Relaxed structures from a DFT study of the Ti adatom on Si/Ti-terminated FeB-type TiSi(001)

They can include metastable forms and reference structures, such as a clean host or a free molecule. Learned potentials proposed many of the starting structures, and made any amorphous part.

A slab (Si48Ti49), relaxed in r2SCAN with the first 36 atoms held:
97
Lattice="10.8941 -6.5063 0 10.8941 6.5063 0 0 0 24" pbc="T T F"
Ti 4.539 -1.145 6.5
Ti 8.171 -1.145 6.5
Ti 11.802 -1.145 6.5
Ti 15.433 -1.145 6.5
Ti 19.065 -1.145 6.5
Ti 11.802 5.362 6.5
Si 6.355 -2.967 6.582
Si 9.986 -2.967 6.582
Si 13.618 -2.967 6.582
Si 6.355 3.539 6.582
Si 9.986 3.539 6.582
Si 13.618 3.539 6.582
Si 2.724 0.286 7.632
Si 6.355 0.286 7.632
Si 9.986 0.286 7.632
Si 13.618 0.286 7.632
Si 17.249 0.286 7.632
Si 20.88 0.286 7.632
Ti 8.171 -4.398 7.714
Ti 11.802 -4.398 7.714
Ti 4.539 2.109 7.714
Ti 8.171 2.109 7.714
Ti 11.802 2.109 7.714
Ti 15.433 2.109 7.714
Ti 6.355 -2.109 8.995
Ti 9.986 -2.109 8.995
Ti 13.618 -2.109 8.995
Ti 17.249 -2.109 8.995
Ti 9.986 4.398 8.995
Ti 13.618 4.398 8.995
Si 0.908 -0.286 9.077
Si 4.539 -0.286 9.077
Si 8.171 -0.286 9.077
Si 11.802 -0.286 9.077
Si 15.433 -0.286 9.077
Si 19.065 -0.286 9.077
Si 8.174 -3.542 10.106
Si 11.806 -3.547 10.116
Si 15.434 -3.547 10.127
Si 8.173 2.954 10.121
Si 11.799 2.952 10.113
Si 15.424 2.962 10.11
Ti 9.993 -5.367 10.195
Ti 2.724 1.141 10.197
Ti 6.353 1.144 10.192
Ti 9.98 1.116 10.232
Ti 13.615 1.127 10.209
Ti 17.252 1.157 10.162
Ti 15.442 -1.151 11.45
Si 6.353 -2.982 11.541
Si 9.98 -2.974 11.533
Ti 4.526 -1.159 11.537
Ti 11.769 -1.157 11.513
Ti 19.113 -1.172 11.513
Ti 8.143 -1.145 11.527
Ti 11.814 5.344 11.535
Si 13.614 -2.959 11.558
Si 6.363 3.542 11.575
Si 9.991 3.511 11.566
Si 13.612 3.515 11.571
Si 6.315 0.287 12.642
Si 17.356 0.284 12.568
Ti 11.779 2.059 12.649
Ti 8.196 -4.41 12.674
Ti 11.797 -4.397 12.7
Si 13.515 0.233 12.691
Si 2.724 0.28 12.66
Si 20.906 0.259 12.654
Ti 4.534 2.144 12.749
Ti 8.163 2.082 12.697
Ti 15.445 2.087 12.656
Si 9.999 0.213 12.759
Si 15.5 -0.221 13.803
Ti 6.331 -2.155 13.934
Ti 9.773 -2.193 13.919
Ti 13.775 -2.105 13.959
Ti 17.255 -2.066 13.983
Ti 10.074 4.302 13.982
Ti 13.61 4.301 13.996
Si 0.936 -0.256 14.236
Si 8.084 -0.283 14.219
Si 19.143 -0.294 14.22
Si 4.505 -0.241 14.235
Ti 11.788 -0.365 14.561
Ti 10.035 -5.043 15.018
Ti 6.336 1.406 15.034
Ti 2.689 1.526 15.013
Si 11.772 -3.175 15.118
Ti 13.916 1.186 15.138
Ti 17.224 1.161 15.082
Ti 9.755 1.361 15.089
Si 11.864 2.677 15.119
Si 8.064 -3.536 15.185
Si 15.504 3.013 15.155
Si 8.137 3.133 15.184
Si 15.483 -3.359 15.344
Si 15.48 -0.943 15.949

A slab (Si48Ti49), relaxed in r2SCAN with the first 36 atoms held:
97
Lattice="10.8941 -6.5063 0 10.8941 6.5063 0 0 0 24" pbc="T T F"
Ti 4.539 -1.145 6.5
Ti 8.171 -1.145 6.5
Ti 11.802 -1.145 6.5
Ti 15.433 -1.145 6.5
Ti 19.065 -1.145 6.5
Ti 11.802 5.362 6.5
Si 6.355 -2.967 6.582
Si 9.986 -2.967 6.582
Si 13.618 -2.967 6.582
Si 6.355 3.539 6.582
Si 9.986 3.539 6.582
Si 13.618 3.539 6.582
Si 2.724 0.286 7.632
Si 6.355 0.286 7.632
Si 9.986 0.286 7.632
Si 13.618 0.286 7.632
Si 17.249 0.286 7.632
Si 20.88 0.286 7.632
Ti 8.171 -4.398 7.714
Ti 11.802 -4.398 7.714
Ti 4.539 2.109 7.714
Ti 8.171 2.109 7.714
Ti 11.802 2.109 7.714
Ti 15.433 2.109 7.714
Ti 6.355 -2.109 8.995
Ti 9.986 -2.109 8.995
Ti 13.618 -2.109 8.995
Ti 17.249 -2.109 8.995
Ti 9.986 4.398 8.995
Ti 13.618 4.398 8.995
Si 0.908 -0.286 9.077
Si 4.539 -0.286 9.077
Si 8.171 -0.286 9.077
Si 11.802 -0.286 9.077
Si 15.433 -0.286 9.077
Si 19.065 -0.286 9.077
Si 11.786 -3.552 10.103
Si 15.449 -3.552 10.103
Si 8.166 -3.539 10.114
Si 8.175 2.967 10.114
Si 11.802 2.963 10.117
Si 15.433 2.964 10.117
Ti 9.978 -5.361 10.191
Ti 2.724 1.14 10.176
Ti 6.363 1.145 10.191
Ti 9.983 1.144 10.194
Ti 17.252 1.145 10.193
Ti 13.618 1.151 10.185
Si 13.617 -3.008 11.467
Ti 11.794 -1.154 11.515
Ti 15.441 -1.154 11.515
Ti 4.535 -1.144 11.537
Ti 8.161 -1.142 11.534
Ti 19.074 -1.142 11.534
Ti 11.806 5.362 11.537
Si 6.348 -2.974 11.559
Si 9.979 -2.969 11.552
Si 6.362 3.537 11.552
Si 9.993 3.532 11.559
Si 13.618 3.529 11.559
Si 2.724 0.299 12.646
Si 6.345 0.294 12.646
Si 13.618 0.277 12.616
Si 20.891 0.294 12.646
Ti 8.169 -4.403 12.679
Ti 11.797 -4.377 12.714
Si 9.989 0.275 12.654
Si 17.246 0.275 12.654
Ti 4.544 2.129 12.715
Ti 8.172 2.104 12.679
Ti 11.805 2.085 12.709
Ti 15.43 2.085 12.709
Ti 13.617 -2.163 13.74
Ti 6.349 -2.128 13.948
Ti 9.946 -2.12 13.939
Ti 17.29 -2.12 13.939
Ti 9.993 4.378 13.948
Ti 13.618 4.372 13.948
Si 0.92 -0.243 14.233
Si 4.527 -0.243 14.234
Si 8.155 -0.236 14.221
Si 19.08 -0.236 14.221
Si 11.84 -0.341 14.297
Si 15.395 -0.343 14.299
Ti 10.01 -5.086 15.034
Ti 2.724 1.436 15.029
Ti 6.33 1.422 15.034
Ti 10.025 1.355 15.048
Ti 13.618 1.373 15.028
Ti 17.21 1.355 15.047
Si 8.143 -3.456 15.149
Si 8.198 3.051 15.149
Si 11.822 -3.332 15.224
Si 15.411 -3.33 15.223
Si 11.799 3.083 15.176
Si 15.436 3.083 15.175
Ti 13.611 -1.533 16.079

A slab (Si48Ti49), relaxed in r2SCAN with the first 36 atoms held:
97
Lattice="10.8941 -6.5063 0 10.8941 6.5063 0 0 0 24" pbc="T T F"
Ti 4.539 -1.145 6.5
Ti 8.171 -1.145 6.5
Ti 11.802 -1.145 6.5
Ti 15.433 -1.145 6.5
Ti 19.065 -1.145 6.5
Ti 11.802 5.362 6.5
Si 6.355 -2.967 6.582
Si 9.986 -2.967 6.582
Si 13.618 -2.967 6.582
Si 6.355 3.539 6.582
Si 9.986 3.539 6.582
Si 13.618 3.539 6.582
Si 2.724 0.286 7.632
Si 6.355 0.286 7.632
Si 9.986 0.286 7.632
Si 13.618 0.286 7.632
Si 17.249 0.286 7.632
Si 20.88 0.286 7.632
Ti 8.171 -4.398 7.714
Ti 11.802 -4.398 7.714
Ti 4.539 2.109 7.714
Ti 8.171 2.109 7.714
Ti 11.802 2.109 7.714
Ti 15.433 2.109 7.714
Ti 6.355 -2.109 8.995
Ti 9.986 -2.109 8.995
Ti 13.618 -2.109 8.995
Ti 17.249 -2.109 8.995
Ti 9.986 4.398 8.995
Ti 13.618 4.398 8.995
Si 0.908 -0.286 9.077
Si 4.539 -0.286 9.077
Si 8.171 -0.286 9.077
Si 11.802 -0.286 9.077
Si 15.433 -0.286 9.077
Si 19.065 -0.286 9.077
Si 8.166 -3.544 10.11
Si 11.802 -3.541 10.107
Si 15.437 -3.545 10.11
Si 8.179 2.961 10.12
Si 11.802 2.96 10.133
Si 15.425 2.962 10.12
Ti 9.983 -5.357 10.175
Ti 2.727 1.148 10.177
Ti 6.361 1.141 10.192
Ti 9.988 1.139 10.198
Ti 13.617 1.139 10.198
Ti 17.243 1.141 10.192
Ti 4.566 -1.161 11.51
Ti 8.173 -1.161 11.529
Ti 11.802 -1.159 11.53
Ti 15.431 -1.162 11.528
Ti 19.037 -1.162 11.509
Ti 11.802 5.36 11.472
Si 6.354 -2.985 11.552
Si 9.983 -2.983 11.55
Si 13.62 -2.983 11.55
Si 6.355 3.52 11.553
Si 9.986 3.541 11.593
Si 13.618 3.542 11.592
Si 2.768 0.275 12.598
Si 6.358 0.259 12.644
Si 9.991 0.264 12.649
Si 13.613 0.263 12.648
Si 17.247 0.258 12.643
Si 20.835 0.276 12.595
Ti 8.154 -4.411 12.671
Ti 11.801 -4.42 12.652
Ti 4.554 2.094 12.671
Ti 8.165 2.072 12.681
Ti 11.804 2.104 12.733
Ti 15.439 2.072 12.678
Ti 6.381 -2.165 13.947
Ti 17.222 -2.167 13.947
Ti 9.993 -2.175 13.952
Ti 13.611 -2.176 13.952
Si 0.908 -0.233 13.959
Ti 10.019 4.416 14.014
Ti 13.588 4.414 14.012
Si 4.555 -0.291 14.226
Si 8.181 -0.291 14.218
Si 11.802 -0.286 14.229
Si 15.424 -0.292 14.216
Si 19.049 -0.294 14.229
Ti 17.24 1.35 15.037
Ti 6.367 1.351 15.038
Ti 9.971 1.36 15.04
Ti 13.635 1.356 15.04
Ti 10.041 -5.264 15.069
Si 11.801 -3.506 15.136
Ti 2.665 1.241 15.072
Si 8.198 -3.513 15.157
Si 15.404 -3.516 15.156
Si 8.16 3.057 15.156
Si 11.808 3.053 15.231
Si 15.445 3.054 15.151
Ti 11.744 5.398 16.163

A slab (Si48Ti49), relaxed in r2SCAN with the first 36 atoms held:
97
Lattice="10.8941 -6.5063 0 10.8941 6.5063 0 0 0 24" pbc="T T F"
Ti 4.539 -1.145 6.5
Ti 8.171 -1.145 6.5
Ti 11.802 -1.145 6.5
Ti 15.433 -1.145 6.5
Ti 19.065 -1.145 6.5
Ti 11.802 5.362 6.5
Si 6.355 -2.967 6.582
Si 9.986 -2.967 6.582
Si 13.618 -2.967 6.582
Si 6.355 3.539 6.582
Si 9.986 3.539 6.582
Si 13.618 3.539 6.582
Si 2.724 0.286 7.632
Si 6.355 0.286 7.632
Si 9.986 0.286 7.632
Si 13.618 0.286 7.632
Si 17.249 0.286 7.632
Si 20.88 0.286 7.632
Ti 8.171 -4.398 7.714
Ti 11.802 -4.398 7.714
Ti 4.539 2.109 7.714
Ti 8.171 2.109 7.714
Ti 11.802 2.109 7.714
Ti 15.433 2.109 7.714
Ti 6.355 -2.109 8.995
Ti 9.986 -2.109 8.995
Ti 13.618 -2.109 8.995
Ti 17.249 -2.109 8.995
Ti 9.986 4.398 8.995
Ti 13.618 4.398 8.995
Si 0.908 -0.286 9.077
Si 4.539 -0.286 9.077
Si 8.171 -0.286 9.077
Si 11.802 -0.286 9.077
Si 15.433 -0.286 9.077
Si 19.065 -0.286 9.077
Si 8.172 -3.543 10.109
Si 11.802 -3.542 10.119
Si 15.432 -3.543 10.109
Si 8.178 2.962 10.11
Si 11.802 2.964 10.119
Si 15.426 2.962 10.11
Ti 9.983 -5.36 10.182
Ti 2.726 1.146 10.182
Ti 6.357 1.148 10.182
Ti 9.99 1.141 10.194
Ti 13.614 1.141 10.194
Ti 17.247 1.148 10.182
Si 6.351 -2.979 11.536
Ti 4.55 -1.158 11.516
Ti 8.175 -1.16 11.528
Ti 11.802 -1.161 11.534
Ti 15.429 -1.16 11.528
Ti 19.053 -1.158 11.516
Si 6.358 3.527 11.536
Ti 11.802 5.358 11.529
Si 9.983 -2.982 11.56
Si 13.621 -2.982 11.56
Si 9.987 3.538 11.562
Si 13.617 3.538 11.562
Si 2.74 0.285 12.621
Si 6.368 0.273 12.629
Si 9.989 0.264 12.649
Si 13.615 0.264 12.649
Si 17.236 0.273 12.629
Si 20.864 0.285 12.621
Ti 8.145 -4.406 12.675
Ti 11.802 -4.393 12.693
Ti 4.565 2.1 12.675
Ti 8.177 2.089 12.672
Ti 11.802 2.099 12.696
Ti 15.427 2.089 12.672
Ti 6.35 -2.139 13.91
Ti 17.254 -2.139 13.91
Ti 10 -2.168 13.961
Ti 13.604 -2.168 13.961
Ti 9.986 4.388 13.956
Ti 13.618 4.388 13.956
Si 4.575 -0.294 14.196
Si 8.181 -0.282 14.226
Si 11.802 -0.271 14.23
Si 15.422 -0.282 14.226
Si 19.029 -0.294 14.196
Si 0.908 -0.245 14.182
Ti 9.891 -5.131 14.989
Ti 2.819 1.375 14.989
Ti 6.367 1.371 15.027
Ti 9.985 1.384 15.036
Ti 13.619 1.384 15.036
Ti 17.237 1.371 15.027
Si 8.171 3.063 15.133
Si 15.433 3.063 15.133
Si 8.107 -3.403 15.17
Si 15.497 -3.403 15.17
Si 11.802 3.083 15.176
Si 11.802 -3.515 15.278
Ti 11.802 -5.815 16.538
